Relaxed crystal structures

CaB2O2(OH)4 (C2/c), relaxed in r2SCAN:
{"group": "C2/c", "cell": {"a": 10.02, "b": 9.524, "c": 4.42, "beta": 90.97}, "sites": [["Ca", "4e", 0, 0.2101, 0.25], ["H", "8f", 0.1149, 0.4759, 0.369], ["H", "8f", 0.2025, 0.2801, 0.7262], ["B", "8f", 0.2082, 0.0689, 0.8113], ["O", "8f", 0.1429, 0.2007, 0.7061], ["O", "8f", 0.142, 0.4166, 0.1997], ["O", "8f", 0.1669, 0.049, 0.1238]]}

Sr2CaB2N4 (R-3m), relaxed in r2SCAN:
{"group": "R-3m", "cell": {"a": 10.698, "c": 12.599}, "sites": [["Ca", "3a", 0, 0, 0], ["Ca", "6c", 0, 0, 0.2641], ["Sr", "18h", 0.1748, 0.8252, 0.0864], ["B", "9d", 0.5, 0, 0.5], ["B", "9e", 0.5, 0, 0], ["N", "18h", 0.8952, 0.1048, 0.1117], ["N", "18h", 0.104, 0.896, 0.3853]]}

NaCa4B3N6 (R-3m), relaxed in r2SCAN:
{"group": "R-3m", "cell": {"a": 10.186, "c": 6.538}, "sites": [["Ca", "3a", 0, 0, 0], ["Na", "3b", 0, 0, 0.5], ["Ca", "9d", 0.5, 0, 0.5], ["B", "9e", 0.5, 0, 0], ["N", "18h", 0.1123, 0.8877, 0.1915]]}

Ca2BN2H (I4/mmm), relaxed in r2SCAN0:
{"group": "I4/mmm", "cell": {"a": 3.615, "c": 11.386}, "sites": [["H", "2a", 0, 0, 0], ["B", "2b", 0, 0, 0.5], ["Ca", "4e", 0, 0, 0.1593], ["N", "4e", 0, 0, 0.379]]}

Ca2BN2H (Pnma), relaxed in r2SCAN:
{"group": "Pnma", "cell": {"a": 9.821, "b": 3.561, "c": 9.544}, "sites": [["Ca", "4c", 0.1665, 0.25, 0.0021], ["Ca", "4c", 0.945, 0.25, 0.3561], ["H", "4c", 0.9498, 0.25, 0.1081], ["N", "4c", 0.2562, 0.75, 0.1517], ["N", "4c", 0.1083, 0.75, 0.3877], ["B", "4c", 0.1778, 0.75, 0.2671]]}

SrCaBN2H (Pnma), relaxed in r2SCAN:
{"group": "Pnma", "cell": {"a": 10.439, "b": 3.698, "c": 9.353}, "sites": [["Sr", "4c", 0.1683, 0.25, -0.0056], ["Ca", "4c", 0.9443, 0.25, 0.357], ["H", "4c", 0.9551, 0.25, 0.1109], ["N", "4c", 0.2622, 0.75, 0.1664], ["N", "4c", 0.0934, 0.75, 0.3821], ["B", "4c", 0.1705, 0.75, 0.2674]]}

Na2Ca3(BN2)2(CN2) (P42/nnm), relaxed in r2SCAN0:
{"group": "P4_2/nnm", "origin": 1, "cell": {"a": 7.301, "c": 7.144}, "sites": [["Ca", "2a", 0, 0, 0], ["C", "2b", 0, 0, 0.5], ["B", "4c", 0.5, 0, 0], ["Ca", "4e", 0.25, 0.25, 0.25], ["Na", "4f", 0.75, 0.75, 0.75], ["N", "4g", 0, 0, 0.33], ["N", "8i", 0.318, 0, 0]]}

Ca2BN2H (Pnma), relaxed in r2SCAN:
{"group": "Pnma", "cell": {"a": 9.158, "b": 3.654, "c": 9.953}, "sites": [["Ca", "4c", 0.0265, 0.25, 0.1557], ["Ca", "4c", 0.1768, 0.25, 0.5241], ["B", "4c", 0.2344, 0.25, 0.8236], ["N", "4c", 0.1525, 0.25, 0.9359], ["N", "4c", 0.321, 0.25, 0.7172], ["H", "4c", 0.4591, 0.25, 0.1041]]}

Ca2BN2H (P4/nmm), relaxed in r2SCAN:
{"group": "P4/nmm", "origin": 1, "cell": {"a": 3.517, "c": 12.754}, "sites": [["H", "2a", 0, 0, 0], ["Ca", "2c", 0, 0.5, 0.1077], ["Ca", "2c", 0, 0.5, 0.4064], ["N", "2c", 0, 0.5, 0.8036], ["B", "2c", 0, 0.5, 0.701], ["N", "2c", 0, 0.5, 0.593]]}

Ca2BN2H (P21/m), relaxed in r2SCAN:
{"group": "P2_1/m", "cell": {"a": 3.564, "b": 3.521, "c": 12.527, "beta": 96}, "sites": [["H", "2e", 0.7464, 0.25, 0.0013], ["Ca", "2e", 0.2833, 0.25, 0.1097], ["Ca", "2e", 0.2248, 0.25, 0.4031], ["N", "2e", 0.1055, 0.25, 0.7952], ["B", "2e", 0.2361, 0.25, 0.7008], ["N", "2e", 0.2965, 0.25, 0.5949]]}
